Relaxed crystal structures

Sr3TiIrO7 (I4mm), relaxed in r2SCAN:
{"group": "I4mm", "cell": {"a": 3.918, "c": 20.424}, "sites": [["Sr", "2a", 0, 0, 0], ["Sr", "2a", 0, 0, 0.1823], ["Sr", "2a", 0, 0, 0.3694], ["Ti", "2a", 0, 0, 0.5859], ["Ir", "2a", 0, 0, 0.7816], ["O", "2a", 0, 0, 0.4907], ["O", "2a", 0, 0, 0.6822], ["O", "2a", 0, 0, 0.8812], ["O", "4b", 0, 0.5, 0.0871], ["O", "4b", 0, 0.5, 0.2792]]}

Sr3CrRuO7 (I4mm), relaxed in r2SCAN:
{"group": "I4mm", "cell": {"a": 3.906, "c": 20.111}, "sites": [["Sr", "2a", 0, 0, 0], ["Sr", "2a", 0, 0, 0.1738], ["Sr", "2a", 0, 0, 0.3668], ["Cr", "2a", 0, 0, 0.5822], ["Ru", "2a", 0, 0, 0.7763], ["O", "2a", 0, 0, 0.4873], ["O", "2a", 0, 0, 0.681], ["O", "2a", 0, 0, 0.8746], ["O", "4b", 0, 0.5, 0.0857], ["O", "4b", 0, 0.5, 0.2778]]}

Sr3CrOsO7 (I4mm), relaxed in r2SCAN:
{"group": "I4mm", "cell": {"a": 3.88, "c": 20.533}, "sites": [["Sr", "2a", 0, 0, 0], ["Sr", "2a", 0, 0, 0.1683], ["Sr", "2a", 0, 0, 0.3708], ["Cr", "2a", 0, 0, 0.5811], ["Os", "2a", 0, 0, 0.7765], ["O", "2a", 0, 0, 0.4856], ["O", "2a", 0, 0, 0.6824], ["O", "2a", 0, 0, 0.8742], ["O", "4b", 0, 0.5, 0.0849], ["O", "4b", 0, 0.5, 0.2784]]}

Sr2CrMoO5 (I4mm), relaxed in r2SCAN:
{"group": "I4mm", "cell": {"a": 5.558, "c": 7.761}, "sites": [["Sr", "4b", 0, 0.5, 0.245], ["Cr", "2a", 0, 0, -0.0026], ["Mo", "2a", 0, 0, 0.497], ["O", "2a", 0, 0, 0.2429], ["O", "8c", 0.2482, 0.2482, -0.0075]]}

Sr2CoMnO5 (Cm), relaxed in r2SCAN:
{"group": "Cm", "cell": {"a": 9.441, "b": 5.45, "c": 5.459, "beta": 124.89}, "sites": [["Sr", "2a", 0, 0, 0], ["Sr", "2a", 0.5003, 0, 0.492], ["Co", "2a", 0.2393, 0, 0.7329], ["Mn", "2a", 0.7688, 0, 0.2644], ["O", "2a", 0.9912, 0, 0.5307], ["O", "4b", 0.2157, 0.2583, 0.4436], ["O", "4b", 0.2616, 0.2575, 0.0064]]}

Sr2MnFeO5 (I4mm), relaxed in r2SCAN:
{"group": "I4mm", "cell": {"a": 5.48, "c": 7.774}, "sites": [["Sr", "4b", 0, 0.5, 0.245], ["Mn", "2a", 0, 0, 0.0081], ["Fe", "2a", 0, 0, 0.4789], ["O", "2a", 0, 0, 0.2473], ["O", "8c", 0.2462, 0.2462, -0.0017]]}

Sr4Cr2Ru2O11 (I4mm), relaxed in r2SCAN:
{"group": "I4mm", "cell": {"a": 5.473, "c": 15.87}, "sites": [["Sr", "4b", 0, 0.5, 0.125], ["Sr", "4b", 0, 0.5, 0.3728], ["Cr", "2a", 0, 0, 0.0059], ["Cr", "2a", 0, 0, 0.2498], ["Ru", "2a", 0, 0, 0.4911], ["Ru", "2a", 0, 0, 0.7575], ["O", "2a", 0, 0, 0.1239], ["O", "2a", 0, 0, 0.3685], ["O", "2a", 0, 0, 0.6098], ["O", "8c", 0.2459, 0.2459, 0.9892], ["O", "8c", 0.2511, 0.2511, 0.252]]}

Sr2CrRuO5 (I4mm), relaxed in r2SCAN:
{"group": "I4mm", "cell": {"a": 5.475, "c": 7.882}, "sites": [["Sr", "4b", 0, 0.5, 0.25], ["Cr", "2a", 0, 0, 0.009], ["Ru", "2a", 0, 0, 0.5054], ["O", "2a", 0, 0, 0.2402], ["O", "8c", 0.2481, 0.2481, -0.002]]}

Sr4Mn2Fe2O9 (I4mm), relaxed in r2SCAN:
{"group": "I4mm", "cell": {"a": 5.51, "c": 14.787}, "sites": [["Sr", "4b", 0, 0.5, 0.132], ["Sr", "4b", 0, 0.5, 0.3817], ["Mn", "2a", 0, 0, 0.0028], ["Fe", "2a", 0, 0, 0.2537], ["Fe", "2a", 0, 0, 0.501], ["Mn", "2a", 0, 0, 0.767], ["O", "2a", 0, 0, 0.1311], ["O", "8c", 0.2557, 0.2557, 0.9994], ["O", "8c", 0.2569, 0.2569, 0.2663]]}

Sr4Mn2Cr2O11 (I4mm), relaxed in r2SCAN:
{"group": "I4mm", "cell": {"a": 5.406, "c": 15.577}, "sites": [["Sr", "4b", 0, 0.5, 0.125], ["Sr", "4b", 0, 0.5, 0.3723], ["Cr", "2a", 0, 0, 0.0135], ["Cr", "2a", 0, 0, 0.2533], ["Mn", "2a", 0, 0, 0.4923], ["Mn", "2a", 0, 0, 0.7406], ["O", "2a", 0, 0, 0.1253], ["O", "2a", 0, 0, 0.373], ["O", "2a", 0, 0, 0.611], ["O", "8c", 0.2409, 0.2409, 0.9874], ["O", "8c", 0.2549, 0.2549, 0.2513]]}

Sr2CrOsO5 (I4mm), relaxed in r2SCAN:
{"group": "I4mm", "cell": {"a": 5.491, "c": 7.83}, "sites": [["Sr", "4b", 0, 0.5, 0.25], ["Cr", "2a", 0, 0, 0.0047], ["Os", "2a", 0, 0, 0.5094], ["O", "2a", 0, 0, 0.243], ["O", "8c", 0.2492, 0.2492, 0.9983]]}
